Relaxed structures from a DFT study of a free-standing 0.72 nm thick (100) film of Cu (Fm-3m); 4 atomic layers, with 7.8 H atoms/nm² adsorbed in an ordered layer on the top face

They can include metastable forms, forms that only their symmetry keeps from distorting, and reference structures, such as a clean host or a free molecule. Many lattices were held, and may come from another functional.

A film (8 Cu and 1 H atoms), relaxed in PBEsol:
9
Lattice="2.5284 2.5284 0 -2.5284 2.5284 0 0 0 20.4" pbc="T T F"
Cu 1.233 1.271 7.544
Cu 1.233 3.8 7.53
Cu -0.031 2.536 9.267
Cu 2.497 2.536 9.267
Cu 1.233 3.8 11.044
Cu 1.233 1.271 11.059
Cu -0.031 2.536 12.848
Cu 2.497 2.536 12.848
H 1.233 1.271 13.387

A film (8 Cu and 1 H atoms), relaxed in r2SCAN:
9
Lattice="2.5284 2.5284 0 -2.5284 2.5284 0 0 0 20.4" pbc="T T F"
Cu 1.233 1.271 7.506
Cu 1.233 3.8 7.494
Cu -0.031 2.536 9.245
Cu 2.497 2.536 9.245
Cu 1.233 3.8 11.044
Cu 1.233 1.271 11.057
Cu -0.031 2.536 12.869
Cu 2.497 2.536 12.869
H 1.233 1.271 13.465

A film (8 Cu and 1 H atoms), relaxed in PBEsol:
9
Lattice="2.5284 2.5284 0 -2.5284 2.5284 0 0 0 20.4" pbc="T T F"
Cu -1.264 1.411 7.599
Cu 1.254 1.411 7.598
Cu -0.006 0.129 9.328
Cu -0.006 2.693 9.328
Cu -1.242 1.411 11.124
Cu 1.231 1.411 11.118
Cu -0.007 0.127 12.897
Cu -0.007 2.694 12.897
H 0.183 3.939 13.941

A film (8 Cu and 1 H atoms), relaxed in r2SCAN:
9
Lattice="2.5284 2.5284 0 -2.5284 2.5284 0 0 0 20.4" pbc="T T F"
Cu -1.265 1.411 7.571
Cu 1.256 1.411 7.569
Cu -0.005 0.129 9.314
Cu -0.005 2.693 9.314
Cu -1.242 1.411 11.129
Cu 1.231 1.411 11.123
Cu -0.004 0.124 12.92
Cu -0.004 2.698 12.92
H 0.171 3.939 13.969
